Relaxed point defects in MgMoO4 (P2/c)

Each is one defect in a periodic cell, named by the atoms that it adds and removes. Nearby atoms may have rearranged, and its site needn't be the most stable one. Unless it was free, the lattice is the bulk crystal's, which may come from another functional.

One interstitial Co atom (CoMg16Mo16O64, atomic moments summing to 2.9 μB), loosely relaxed in r2SCAN:
97
Lattice="9.3801 -5.7002 0.0075 -9.3801 -5.7002 -0.0075 0.0024 -5.7002 -9.7688" pbc="T T T"
O -3.351 -14.863 -9.481
O 1.316 -14.847 -9.465
O -3.394 -9.165 -9.453
O 1.344 -9.147 -9.473
O -3.552 -12.09 -9.298
O 1.148 -12.072 -9.288
O 5.839 -12.095 -9.279
O 1.146 -6.388 -9.298
Mo -2.342 -13.17 -8.578
Mg -4.698 -10.415 -8.553
Mg -0.003 -10.386 -8.566
Mg 0.014 -16.115 -8.55
Mo 2.348 -13.148 -8.548
Mg 4.698 -10.385 -8.529
Mo -2.342 -7.47 -8.527
Mo 2.347 -7.465 -8.548
O -5.832 -12.088 -7.807
O -1.142 -12.095 -7.819
O 3.548 -12.071 -7.809
O -1.132 -6.39 -7.807
O -1.29 -14.865 -7.651
O -1.335 -9.163 -7.623
O -6.001 -9.146 -7.638
O 3.349 -9.146 -7.621
O 1.343 -13.624 -7.035
O 6.023 -7.956 -7.043
O -3.361 -7.935 -7.025
O 1.325 -7.915 -7.03
O -3.549 -10.714 -6.851
O 1.117 -10.69 -6.863
O 1.168 -4.99 -6.854
O 5.814 -10.701 -6.831
Mo 7.036 -9.585 -6.166
Mg -0.014 -12.405 -6.123
Mo -7.001 -9.616 -6.133
Mo -2.35 -9.632 -6.113
Mo 2.31 -9.611 -6.117
Mg -4.7 -6.687 -6.125
Mg -0.001 -6.675 -6.087
Mg 4.697 -6.714 -6.102
O -5.821 -10.701 -5.37
O -1.153 -10.711 -5.368
O 3.495 -10.713 -5.383
O -1.099 -5.018 -5.337
O -6.014 -7.924 -5.194
O -1.322 -7.946 -5.182
O 3.374 -7.949 -5.16
O 8.015 -7.943 -5.198
O -3.37 -9.165 -4.6
O 1.316 -9.154 -4.594
O -8.018 -9.133 -4.616
O 6.001 -9.224 -4.506
O 1.132 -12.088 -4.424
O -3.618 -6.405 -4.445
O 1.185 -6.385 -4.416
O 5.821 -6.404 -4.397
Mg -4.682 -10.405 -3.664
Mg -0.006 -10.407 -3.67
Mg 4.5 -10.392 -3.659
Mo -7.053 -7.47 -3.688
Mo -2.344 -7.533 -3.667
Mo 7.034 -7.483 -3.66
Co -2.344 -5.107 -3.666
Mg 0.192 -4.692 -3.667
Mo 2.365 -7.471 -3.647
O -1.129 -12.106 -2.931
O -5.872 -6.385 -2.918
O -1.068 -6.405 -2.891
O 3.56 -6.387 -2.904
O -1.306 -3.524 -2.814
O -6.005 -9.154 -2.74
O -1.318 -9.166 -2.735
O 3.331 -9.132 -2.718
O -3.366 -7.945 -2.154
O 1.319 -2.249 -2.167
O 1.327 -7.924 -2.14
O 6.056 -7.942 -2.12
O 1.133 -10.701 -1.963
O -3.59 -5.018 -1.996
O 5.845 -5.01 -1.958
O 1.196 -5.012 -1.942
Mo -2.336 -9.632 -1.22
Mo 2.313 -9.616 -1.201
Mg -4.687 -6.677 -1.246
Mg 0.012 -6.688 -1.209
Mg 4.705 -6.703 -1.204
Mo -2.345 -3.888 -1.163
Mo 2.382 -3.91 -1.209
Mg -0.004 -1.015 -1.227
O -1.139 -10.715 -0.481
O -5.856 -4.991 -0.48
O -1.126 -5.004 -0.493
O 3.575 -4.99 -0.463
O -6.013 -7.916 -0.305
O -1.326 -7.937 -0.311
O 3.35 -7.924 -0.292
O -1.329 -2.257 -0.285

One interstitial Co atom (CoMg16Mo16O64, charge +2, atomic moments summing to 3 μB), loosely relaxed in r2SCAN:
97
Lattice="9.3801 -5.7002 0.0075 -9.3801 -5.7002 -0.0075 0.0024 -5.7002 -9.7688" pbc="T T T"
O -3.361 -14.858 -9.488
O 1.365 -14.88 -9.464
O -3.396 -9.172 -9.482
O 1.331 -9.143 -9.462
O -3.531 -12.1 -9.28
O 1.135 -12.083 -9.293
O 5.839 -12.098 -9.267
O 1.148 -6.353 -9.287
Mo 2.323 -13.17 -8.552
Mg 4.705 -10.418 -8.572
Mo 2.327 -7.456 -8.568
Mg 0.005 -16.072 -8.55
Mo -2.319 -13.169 -8.548
Mg -4.696 -10.416 -8.526
Mg 0.004 -10.36 -8.548
Mo -2.319 -7.456 -8.532
O -5.83 -12.101 -7.831
O -1.129 -12.085 -7.805
O 3.539 -12.104 -7.821
O -1.14 -6.354 -7.812
O -1.358 -14.882 -7.633
O -6.013 -9.161 -7.618
O 3.404 -9.175 -7.618
O -1.325 -9.143 -7.636
O 1.323 -13.626 -7.049
O -3.339 -7.955 -7.035
O 1.355 -7.922 -7.033
O 6.042 -7.943 -6.988
O 5.814 -10.754 -6.86
O -3.528 -10.721 -6.855
O 1.166 -10.66 -6.838
O 1.138 -4.984 -6.842
Mo 6.978 -9.641 -6.151
Mg -0.023 -6.679 -6.153
Mg 4.705 -6.646 -6.163
Mg 0.058 -12.335 -6.13
Mo -7.019 -9.626 -6.109
Mo -2.335 -9.635 -6.109
Mo 2.414 -9.606 -6.145
Mg -4.697 -6.776 -6.143
O -5.831 -10.72 -5.363
O -1.121 -10.706 -5.364
O 3.539 -10.714 -5.355
O -1.191 -4.955 -5.36
O -1.263 -13.614 -5.172
O -6.035 -7.952 -5.186
O -1.298 -7.942 -5.176
O 3.377 -7.911 -5.187
O -3.341 -9.196 -4.604
O 5.949 -9.219 -4.579
O -8.057 -9.147 -4.593
O 1.347 -9.087 -4.564
O 1.163 -12.059 -4.401
O -3.545 -6.469 -4.448
O 5.872 -6.497 -4.373
O 1.065 -6.307 -4.441
Mg 4.69 -10.68 -3.662
Mg -4.687 -10.402 -3.669
Mg 0.033 -10.35 -3.664
Co 4.695 -8.005 -3.655
Mo -7.067 -7.493 -3.672
Mo -2.311 -7.493 -3.666
Mo 2.102 -7.482 -3.688
Mg -0.029 -4.648 -3.662
Mo 7.277 -7.473 -3.637
O 3.523 -6.508 -2.958
O -1.06 -12.006 -2.888
O -5.831 -6.471 -2.891
O -1.159 -6.358 -2.929
O -1.347 -3.386 -2.764
O -6.035 -9.198 -2.733
O 3.426 -9.226 -2.744
O -1.319 -9.146 -2.743
O -3.341 -7.95 -2.151
O 1.266 -7.911 -2.156
O 1.301 -2.243 -2.154
O 6.007 -7.904 -2.136
O 1.191 -10.656 -1.964
O -3.536 -5.01 -1.976
O 1.125 -5.006 -1.964
O 5.833 -5.017 -1.965
Mo -2.356 -9.626 -1.228
Mo 2.409 -9.644 -1.171
Mg -4.679 -6.774 -1.195
Mg -0.055 -6.635 -1.199
Mg 4.678 -6.643 -1.154
Mo -2.407 -3.905 -1.185
Mo 2.339 -3.934 -1.219
Mg 0.028 -0.978 -1.177
O -1.136 -10.685 -0.485
O -5.81 -5.056 -0.467
O -1.163 -4.961 -0.489
O 3.532 -5.022 -0.474
O -1.319 -7.926 -0.28
O 3.342 -7.944 -0.335
O 3.344 -2.255 -0.296
O -1.349 -2.221 -0.297

One interstitial Co atom (CoMg16Mo16O64, charge +4, atomic moments summing to 1 μB), loosely relaxed in r2SCAN:
97
Lattice="9.3801 -5.7002 0.0075 -9.3801 -5.7002 -0.0075 0.0024 -5.7002 -9.7688" pbc="T T T"
O -3.345 -14.855 -9.49
O 1.388 -14.909 -9.468
O -3.424 -9.184 -9.466
O 1.325 -9.137 -9.451
O -3.529 -12.086 -9.289
O 1.137 -12.099 -9.29
O 5.833 -12.091 -9.266
O 1.157 -6.358 -9.277
Mg 0.017 -16.092 -8.555
Mo -2.328 -13.163 -8.574
Mg 0.004 -10.366 -8.55
Mg 4.718 -10.421 -8.597
Mo 2.349 -7.452 -8.575
Mo 2.33 -13.168 -8.534
Mg -4.71 -10.42 -8.499
Mo -2.336 -7.45 -8.524
O -5.818 -12.098 -7.828
O -1.133 -12.105 -7.808
O 3.539 -12.096 -7.815
O -1.143 -6.357 -7.822
O -1.367 -14.92 -7.636
O -6.026 -9.161 -7.609
O 3.433 -9.188 -7.634
O -1.317 -9.138 -7.646
O 1.317 -13.632 -7.051
O -3.34 -7.949 -7.044
O 1.423 -7.925 -6.98
O 6.041 -7.938 -6.978
O 1.18 -10.677 -6.857
O -3.515 -10.716 -6.842
O 5.794 -10.739 -6.843
O 1.118 -4.991 -6.824
Mo 2.427 -9.626 -6.203
Mo 6.955 -9.599 -6.196
Mg -0.023 -6.691 -6.176
Mg 4.72 -6.621 -6.165
Mg 0.076 -12.327 -6.14
Mo -7.031 -9.632 -6.095
Mo -2.312 -9.632 -6.108
Mg -4.702 -6.795 -6.135
O -1.114 -10.72 -5.361
O 3.52 -10.704 -5.353
O -5.84 -10.726 -5.349
O -1.262 -4.883 -5.314
O -1.283 -13.582 -5.196
O -6.044 -7.959 -5.177
O -1.288 -7.937 -5.184
O 3.491 -7.918 -5.099
O -3.323 -9.196 -4.608
O -8.077 -9.145 -4.592
O 1.351 -9.069 -4.57
O 5.829 -9.159 -4.501
O -3.545 -6.464 -4.452
O 1.161 -12.055 -4.398
O 1.058 -6.313 -4.44
O 5.803 -6.613 -4.34
Mg -4.685 -10.352 -3.668
Mg 0.033 -10.36 -3.663
Mo -7.071 -7.493 -3.667
Mo -2.311 -7.485 -3.672
Mo 2.026 -7.547 -3.714
Mg -4.705 -4.998 -3.668
Mg -0.033 -4.653 -3.657
Co 4.704 -7.967 -3.642
Mo 7.353 -7.512 -3.627
O 3.614 -6.635 -2.995
O -1.047 -12.002 -2.887
O -5.838 -6.475 -2.883
O -1.158 -6.351 -2.933
O 3.51 -9.184 -2.816
O -1.38 -3.358 -2.771
O -6.053 -9.203 -2.727
O -1.299 -9.139 -2.743
O -3.332 -7.954 -2.16
O 5.889 -7.895 -2.214
O 1.298 -7.876 -2.137
O 1.287 -2.246 -2.147
O 1.25 -10.595 -1.998
O -3.525 -4.991 -1.984
O 1.115 -5.019 -1.966
O 5.843 -5.018 -1.973
Mo -2.342 -9.628 -1.241
Mg -4.677 -6.792 -1.204
Mg -0.066 -6.626 -1.193
Mo 2.316 -3.934 -1.219
Mg 0.034 -0.986 -1.156
Mo 2.445 -9.612 -1.145
Mg 4.662 -6.612 -1.14
Mo -2.421 -3.923 -1.13
O -1.116 -10.686 -0.5
O -5.784 -5.049 -0.482
O -1.177 -4.978 -0.477
O 3.519 -5.018 -0.484
O -1.414 -2.223 -0.351
O -1.313 -7.925 -0.281
O 3.349 -7.939 -0.34
O 3.347 -2.252 -0.287

One interstitial Ni atom (Mg16Mo16NiO64, charge +2, atomic moments summing to 2 μB), loosely relaxed in r2SCAN:
97
Lattice="9.3801 -5.7002 0.0075 -9.3801 -5.7002 -0.0075 0.0024 -5.7002 -9.7688" pbc="T T T"
O -3.365 -14.853 -9.484
O 1.369 -14.875 -9.459
O -3.401 -9.166 -9.474
O 1.325 -9.139 -9.459
O -3.532 -12.098 -9.27
O 1.131 -12.079 -9.289
O 5.833 -12.092 -9.266
O 1.149 -6.35 -9.274
Mg 4.695 -10.407 -8.57
Mo 2.335 -7.448 -8.556
Mg 0.001 -16.06 -8.543
Mo -2.317 -13.164 -8.538
Mo 2.322 -13.164 -8.549
Mg -4.698 -10.41 -8.514
Mg -0.002 -10.357 -8.545
Mo -2.327 -7.447 -8.527
O -5.83 -12.086 -7.818
O -1.13 -12.075 -7.798
O 3.535 -12.093 -7.818
O -1.145 -6.346 -7.81
O -1.367 -14.873 -7.629
O -6.013 -9.15 -7.61
O 3.399 -9.161 -7.612
O -1.326 -9.136 -7.63
O 1.323 -13.62 -7.043
O -3.343 -7.945 -7.031
O 1.359 -7.912 -7.017
O 6.039 -7.937 -6.978
O 5.805 -10.746 -6.855
O -3.527 -10.713 -6.844
O 1.165 -10.654 -6.834
O 1.139 -4.977 -6.838
Mg 0.062 -12.329 -6.124
Mo -7.022 -9.618 -6.101
Mo -2.331 -9.627 -6.102
Mo 2.403 -9.593 -6.139
Mo 6.966 -9.635 -6.141
Mg -4.702 -6.764 -6.138
Mg -0.03 -6.666 -6.148
Mg 4.708 -6.642 -6.148
O -5.832 -10.709 -5.354
O -1.121 -10.7 -5.354
O 3.535 -10.696 -5.35
O -1.191 -4.949 -5.362
O -1.259 -13.607 -5.168
O -6.034 -7.941 -5.178
O -1.303 -7.934 -5.172
O 3.389 -7.896 -5.16
O -3.343 -9.189 -4.597
O 5.955 -9.216 -4.566
O -8.059 -9.139 -4.589
O 1.342 -9.074 -4.561
O 1.165 -12.052 -4.393
O -3.551 -6.458 -4.44
O 5.866 -6.514 -4.369
O 1.06 -6.3 -4.434
Mg 4.688 -10.651 -3.657
Mg -4.693 -10.39 -3.661
Mg 0.033 -10.34 -3.653
Ni 4.693 -7.984 -3.654
Mo -7.061 -7.484 -3.664
Mo -2.317 -7.484 -3.661
Mo 2.1 -7.47 -3.679
Mg -0.035 -4.642 -3.663
Mo 7.288 -7.471 -3.63
O -1.055 -11.999 -2.882
O -5.829 -6.456 -2.884
O 3.518 -6.51 -2.939
O -1.164 -6.35 -2.926
O -1.342 -3.373 -2.759
O -6.039 -9.186 -2.727
O 3.425 -9.213 -2.747
O -1.322 -9.137 -2.736
O -3.345 -7.942 -2.145
O 1.262 -7.909 -2.15
O 5.994 -7.898 -2.146
O 1.304 -2.235 -2.143
O 1.192 -10.649 -1.957
O -3.536 -4.997 -1.971
O 1.121 -5.003 -1.964
O 5.831 -5.011 -1.962
Mo -2.36 -9.62 -1.223
Mo 2.412 -9.634 -1.171
Mg -4.679 -6.765 -1.187
Mg -0.061 -6.63 -1.195
Mg 4.675 -6.641 -1.159
Mo -2.412 -3.893 -1.177
Mo 2.327 -3.927 -1.214
Mg 0.031 -0.969 -1.166
O -1.138 -10.677 -0.48
O -5.805 -5.044 -0.464
O -1.168 -4.952 -0.488
O 3.527 -5.01 -0.473
O -1.321 -7.92 -0.273
O 3.341 -7.936 -0.33
O -1.358 -2.212 -0.297
O 3.345 -2.244 -0.282

One interstitial Ni atom (Mg16Mo16NiO64, charge +4), loosely relaxed in r2SCAN:
97
Lattice="9.3801 -5.7002 0.0075 -9.3801 -5.7002 -0.0075 0.0024 -5.7002 -9.7688" pbc="T T T"
O -3.358 -14.861 -9.495
O 1.372 -14.917 -9.467
O -3.437 -9.187 -9.465
O 1.316 -9.136 -9.449
O -3.539 -12.094 -9.288
O 1.128 -12.104 -9.287
O 5.818 -12.093 -9.266
O 1.143 -6.358 -9.279
Mg -0.008 -16.093 -8.551
Mo -2.336 -13.169 -8.569
Mg 4.709 -10.423 -8.597
Mo 2.336 -7.452 -8.579
Mo 2.324 -13.168 -8.528
Mg -4.722 -10.421 -8.501
Mg -0.004 -10.369 -8.549
Mo -2.352 -7.453 -8.524
O -5.831 -12.096 -7.835
O -1.142 -12.106 -7.807
O 3.527 -12.093 -7.809
O -1.157 -6.362 -7.823
O -1.388 -14.92 -7.631
O -6.038 -9.159 -7.613
O 3.424 -9.19 -7.634
O -1.328 -9.139 -7.647
O 1.306 -13.633 -7.049
O -3.354 -7.951 -7.044
O 1.418 -7.923 -6.974
O 6.026 -7.945 -6.983
O 1.172 -10.68 -6.855
O -3.525 -10.718 -6.846
O 5.776 -10.747 -6.837
O 1.109 -4.992 -6.827
Mo 2.416 -9.623 -6.205
Mo 6.934 -9.61 -6.182
Mg -0.034 -6.69 -6.173
Mg 4.713 -6.62 -6.178
Mg 0.066 -12.329 -6.14
Mo -7.044 -9.633 -6.096
Mo -2.321 -9.636 -6.11
Mg -4.711 -6.796 -6.13
O -5.849 -10.721 -5.354
O -1.125 -10.726 -5.362
O 3.512 -10.691 -5.346
O -1.261 -4.893 -5.324
O -1.293 -13.583 -5.197
O -6.054 -7.957 -5.177
O -1.299 -7.942 -5.184
O 3.49 -7.898 -5.1
O -3.334 -9.202 -4.61
O -8.086 -9.145 -4.592
O 1.343 -9.064 -4.57
O 5.867 -9.177 -4.482
O 1.151 -12.054 -4.398
O 5.774 -6.634 -4.354
O -3.555 -6.47 -4.448
O 1.053 -6.312 -4.436
Mg 4.682 -10.683 -3.66
Mg -4.698 -10.358 -3.671
Mg 0.02 -10.365 -3.666
Ni 4.681 -7.952 -3.662
Mo -7.077 -7.489 -3.667
Mo -2.318 -7.49 -3.67
Mo 2.014 -7.549 -3.703
Mg -0.036 -4.665 -3.662
Mo 7.346 -7.55 -3.619
O 3.591 -6.632 -2.97
O -1.066 -12.017 -2.894
O -5.843 -6.469 -2.887
O -1.167 -6.354 -2.932
O 3.494 -9.175 -2.841
O -1.363 -3.368 -2.759
O -6.063 -9.205 -2.728
O -1.31 -9.145 -2.746
O -3.341 -7.958 -2.159
O 5.871 -7.898 -2.225
O 1.276 -7.878 -2.131
O 1.282 -2.243 -2.147
O 1.245 -10.592 -2.004
O -3.53 -4.994 -1.978
O 1.107 -5.023 -1.963
O 5.832 -5.023 -1.978
Mo -2.355 -9.633 -1.242
Mg -4.682 -6.793 -1.206
Mg -0.081 -6.629 -1.186
Mo 2.306 -3.934 -1.219
Mg 0.018 -0.988 -1.158
Mo 2.428 -9.608 -1.138
Mg 4.65 -6.619 -1.147
Mo -2.429 -3.925 -1.124
O -1.126 -10.692 -0.505
O -5.794 -5.043 -0.49
O -1.188 -4.982 -0.47
O 3.507 -5.017 -0.482
O -1.434 -2.224 -0.358
O -1.321 -7.934 -0.278
O 3.336 -7.942 -0.338
O 3.337 -2.249 -0.29

One interstitial Ni atom (Mg16Mo16NiO64, atomic moments summing to 1.9 μB), loosely relaxed in r2SCAN:
97
Lattice="9.3801 -5.7002 0.0075 -9.3801 -5.7002 -0.0075 0.0024 -5.7002 -9.7688" pbc="T T T"
O -3.352 -14.867 -9.486
O 1.311 -14.852 -9.461
O 1.348 -9.144 -9.475
O -3.407 -9.131 -9.397
O -3.53 -12.083 -9.323
O 1.157 -12.074 -9.294
O 5.815 -12.07 -9.267
O 1.143 -6.388 -9.294
Mo -2.292 -13.146 -8.611
Mg -4.695 -10.416 -8.564
Mg 0.02 -10.384 -8.552
Mg 0.005 -16.12 -8.545
Mo 2.352 -13.146 -8.541
Mg 4.68 -10.376 -8.522
Mo -2.395 -7.458 -8.503
Mo 2.347 -7.462 -8.546
O -5.827 -12.083 -7.815
O -1.117 -12.067 -7.827
O 3.544 -12.07 -7.793
O -1.154 -6.391 -7.803
O -1.265 -14.821 -7.717
O -1.332 -9.17 -7.617
O -5.998 -9.146 -7.641
O 3.346 -9.139 -7.612
O 6.027 -7.937 -7.091
O 1.349 -13.623 -7.03
O -3.359 -7.933 -6.981
O 1.322 -7.906 -7.022
O -3.544 -10.73 -6.863
O 1.127 -10.692 -6.852
O 1.168 -4.987 -6.852
O 5.776 -10.701 -6.817
Mo 6.996 -9.534 -6.244
Mg -0.014 -12.423 -6.117
Mo -2.332 -9.667 -6.129
Mo -6.997 -9.617 -6.136
Mo 2.311 -9.605 -6.102
Mg -4.69 -6.66 -6.098
Mg 4.696 -6.723 -6.109
Mg -0.031 -6.646 -6.084
O -5.818 -10.707 -5.378
O -1.145 -10.737 -5.368
O 3.5 -10.698 -5.356
O -1.135 -5.017 -5.32
O -1.3 -7.995 -5.18
O -5.992 -7.923 -5.188
O 3.365 -7.942 -5.153
O 7.999 -7.934 -5.212
O -3.351 -9.208 -4.591
O 1.31 -9.158 -4.583
O -8.002 -9.127 -4.617
O 5.98 -9.217 -4.471
O 1.144 -12.095 -4.423
O -3.548 -6.464 -4.408
O 1.17 -6.382 -4.414
O 5.812 -6.418 -4.4
Mg -4.691 -10.428 -3.67
Mg 0 -10.442 -3.67
Mo -2.323 -7.628 -3.666
Mo -7.034 -7.468 -3.685
Mo 7.014 -7.511 -3.661
Ni -2.367 -5.042 -3.71
Mg 0.168 -4.677 -3.703
Mg 4.498 -10.344 -3.623
Mo 2.35 -7.464 -3.642
O -1.131 -12.147 -2.932
O -1.107 -6.451 -2.926
O -5.849 -6.376 -2.925
O 3.546 -6.384 -2.9
O -1.329 -9.208 -2.751
O -1.319 -3.558 -2.84
O -5.996 -9.152 -2.743
O 3.313 -9.113 -2.706
O -3.37 -7.986 -2.154
O 1.333 -2.238 -2.163
O 1.308 -7.92 -2.138
O 6.06 -7.921 -2.102
O 1.128 -10.705 -1.96
O -3.522 -4.99 -2.045
O 1.189 -4.995 -1.962
O 5.834 -5.028 -1.959
Mg -4.661 -6.656 -1.258
Mo -2.362 -9.657 -1.205
Mo 2.301 -9.616 -1.193
Mg 0.013 -6.666 -1.227
Mg 4.694 -6.712 -1.202
Mo 2.38 -3.905 -1.215
Mg -0.009 -1.02 -1.222
Mo -2.286 -3.852 -1.099
O -1.147 -10.726 -0.48
O -5.852 -4.986 -0.492
O -1.093 -5.007 -0.476
O 3.568 -4.989 -0.464
O -1.324 -7.929 -0.357
O -6.009 -7.908 -0.306
O 3.344 -7.924 -0.285
O -1.335 -2.242 -0.255

One interstitial Ni atom (Mg16Mo16NiO64, charge -1, atomic moments summing to 4.8 μB), loosely relaxed in r2SCAN:
97
Lattice="9.3801 -5.7002 0.0075 -9.3801 -5.7002 -0.0075 0.0024 -5.7002 -9.7688" pbc="T T T"
O -3.361 -14.864 -9.478
O 1.312 -14.856 -9.475
O 1.345 -9.144 -9.488
O -3.418 -9.127 -9.415
O -3.54 -12.088 -9.325
O 1.152 -12.08 -9.322
O 5.804 -12.069 -9.271
O 1.139 -6.385 -9.308
Mg -0.007 -16.121 -8.553
Mo -2.301 -13.155 -8.618
Mo 2.344 -13.149 -8.562
Mg -4.687 -10.421 -8.579
Mg 0.003 -10.39 -8.583
Mo 2.344 -7.459 -8.561
Mg 4.685 -10.39 -8.54
Mo -2.391 -7.455 -8.513
O -1.115 -12.071 -7.852
O -5.832 -12.085 -7.824
O 3.537 -12.081 -7.803
O -1.152 -6.388 -7.807
O -1.275 -14.827 -7.717
O -6.005 -9.156 -7.658
O -1.331 -9.165 -7.653
O 3.342 -9.143 -7.636
O 6.022 -7.937 -7.09
O 1.343 -13.622 -7.046
O -3.371 -7.936 -7.005
O 1.319 -7.902 -7.04
O -3.553 -10.733 -6.88
O 1.127 -10.689 -6.88
O 1.166 -4.989 -6.86
O 5.766 -10.702 -6.834
Mo -2.336 -9.656 -6.151
Mo 6.981 -9.543 -6.239
Mg -0.025 -12.405 -6.139
Mo -6.998 -9.617 -6.148
Mo 2.308 -9.605 -6.123
Mg -4.672 -6.66 -6.084
Mg -0.055 -6.654 -6.081
Mg 4.705 -6.706 -6.12
O -5.821 -10.702 -5.382
O -1.138 -10.744 -5.396
O 3.488 -10.698 -5.374
O -1.134 -4.993 -5.332
O -1.302 -8.016 -5.219
O -6.008 -7.919 -5.205
O 3.363 -7.939 -5.183
O 8 -7.922 -5.232
O -3.367 -9.22 -4.624
O 1.31 -9.158 -4.601
O -8.009 -9.133 -4.626
O 5.977 -9.208 -4.479
O 1.136 -12.093 -4.44
O -3.591 -6.404 -4.39
O 1.182 -6.386 -4.435
O 5.812 -6.427 -4.41
Mg -4.678 -10.432 -3.669
Mg -0.018 -10.433 -3.694
Mo -2.347 -7.663 -3.682
Mo -7.051 -7.471 -3.699
Mo 2.356 -7.47 -3.662
Mo 7.03 -7.508 -3.673
Ni -2.347 -5.007 -3.679
Mg 0.154 -4.691 -3.714
Mg 4.531 -10.392 -3.642
O -1.103 -6.406 -2.973
O -1.128 -12.128 -2.946
O -5.877 -6.386 -2.928
O 3.549 -6.392 -2.914
O -1.289 -3.508 -2.87
O -6.005 -9.158 -2.762
O -1.328 -9.221 -2.739
O 3.314 -9.134 -2.737
O 1.313 -7.919 -2.157
O 1.323 -2.237 -2.171
O -3.392 -8.016 -2.142
O 6.063 -7.921 -2.115
O 1.124 -10.701 -1.979
O -3.56 -4.994 -2.029
O 1.197 -4.997 -1.981
O 5.822 -5.044 -1.958
Mg -4.641 -6.656 -1.28
Mg -0.023 -6.659 -1.278
Mo -2.361 -9.656 -1.213
Mo 2.303 -9.618 -1.214
Mg 4.709 -6.703 -1.213
Mo 2.377 -3.905 -1.232
Mg -0.022 -1.006 -1.235
Mo -2.294 -3.843 -1.115
O -1.143 -10.731 -0.483
O -5.862 -4.989 -0.501
O -1.082 -5.004 -0.517
O 3.558 -4.989 -0.474
O -1.324 -7.935 -0.357
O -6.015 -7.902 -0.322
O 3.342 -7.923 -0.309
O -1.336 -2.238 -0.264

One interstitial Ni atom (Mg16Mo16NiO64, charge +1, atomic moments summing to 2.9 μB), loosely relaxed in r2SCAN:
97
Lattice="9.3801 -5.7002 0.0075 -9.3801 -5.7002 -0.0075 0.0024 -5.7002 -9.7688" pbc="T T T"
O -3.367 -14.851 -9.485
O 1.362 -14.868 -9.451
O -3.389 -9.164 -9.465
O 1.328 -9.136 -9.457
O -3.539 -12.088 -9.282
O 1.138 -12.077 -9.279
O 5.832 -12.091 -9.262
O 1.145 -6.352 -9.273
Mg 4.706 -10.407 -8.551
Mo 2.329 -7.454 -8.556
Mg 0.002 -16.059 -8.543
Mo -2.329 -13.163 -8.547
Mo 2.332 -13.163 -8.538
Mg -4.704 -10.407 -8.536
Mg 0.001 -10.363 -8.543
Mo -2.326 -7.453 -8.531
O -5.829 -12.091 -7.826
O -1.136 -12.078 -7.805
O 3.543 -12.087 -7.805
O -1.142 -6.352 -7.813
O -1.36 -14.869 -7.634
O -6.011 -9.15 -7.609
O 3.391 -9.165 -7.622
O -1.327 -9.136 -7.629
O 1.324 -13.623 -7.031
O -3.342 -7.939 -7.024
O 1.353 -7.911 -7.02
O 6.027 -7.934 -7.006
O -3.536 -10.704 -6.856
O 1.155 -10.656 -6.831
O 5.818 -10.721 -6.84
O 1.137 -4.978 -6.841
Mg 0.035 -12.345 -6.125
Mo -7.026 -9.618 -6.103
Mo -2.342 -9.628 -6.1
Mo 2.403 -9.6 -6.133
Mo 6.994 -9.607 -6.12
Mg -4.693 -6.742 -6.131
Mg -0.035 -6.663 -6.142
Mg 4.713 -6.645 -6.149
O -5.836 -10.71 -5.362
O -1.127 -10.698 -5.359
O -1.18 -4.966 -5.363
O 3.543 -10.703 -5.349
O -1.282 -13.625 -5.203
O -6.028 -7.941 -5.182
O -1.311 -7.934 -5.17
O 3.394 -7.903 -5.175
O -3.352 -9.193 -4.592
O 5.957 -9.214 -4.555
O -8.055 -9.14 -4.584
O 1.337 -9.09 -4.568
O 1.166 -12.059 -4.404
O -3.551 -6.456 -4.432
O 5.847 -6.506 -4.392
O 1.042 -6.288 -4.432
Mg 4.689 -10.638 -3.655
Mg -4.691 -10.44 -3.663
Mg 0.034 -10.345 -3.654
Ni 4.69 -7.972 -3.656
Mo -7.061 -7.485 -3.669
Mo -2.32 -7.486 -3.655
Mo 2.095 -7.469 -3.707
Mg -0.033 -4.646 -3.662
Mo 7.285 -7.469 -3.606
O -1.043 -11.99 -2.885
O -5.829 -6.456 -2.893
O 3.536 -6.506 -2.918
O -1.166 -6.359 -2.914
O 3.424 -9.213 -2.756
O -6.03 -9.193 -2.733
O -1.326 -9.14 -2.741
O -1.337 -3.39 -2.75
O -3.352 -7.94 -2.142
O 1.284 -7.923 -2.111
O 5.988 -7.902 -2.137
O 1.31 -2.235 -2.148
O 1.179 -10.666 -1.953
O -3.543 -5.002 -1.968
O 1.126 -4.998 -1.956
O 5.836 -5.01 -1.955
Mo -2.354 -9.618 -1.222
Mo 2.385 -9.604 -1.191
Mg -4.688 -6.741 -1.193
Mg -0.033 -6.646 -1.192
Mg 4.666 -6.645 -1.162
Mo -2.403 -3.899 -1.184
Mo 2.342 -3.927 -1.216
Mg 0.035 -0.963 -1.174
O -1.138 -10.678 -0.476
O -5.818 -5.019 -0.477
O -1.157 -4.957 -0.485
O 3.535 -5.004 -0.461
O -1.324 -7.922 -0.284
O 3.354 -7.933 -0.302
O -1.353 -2.211 -0.297
O 3.342 -2.239 -0.294
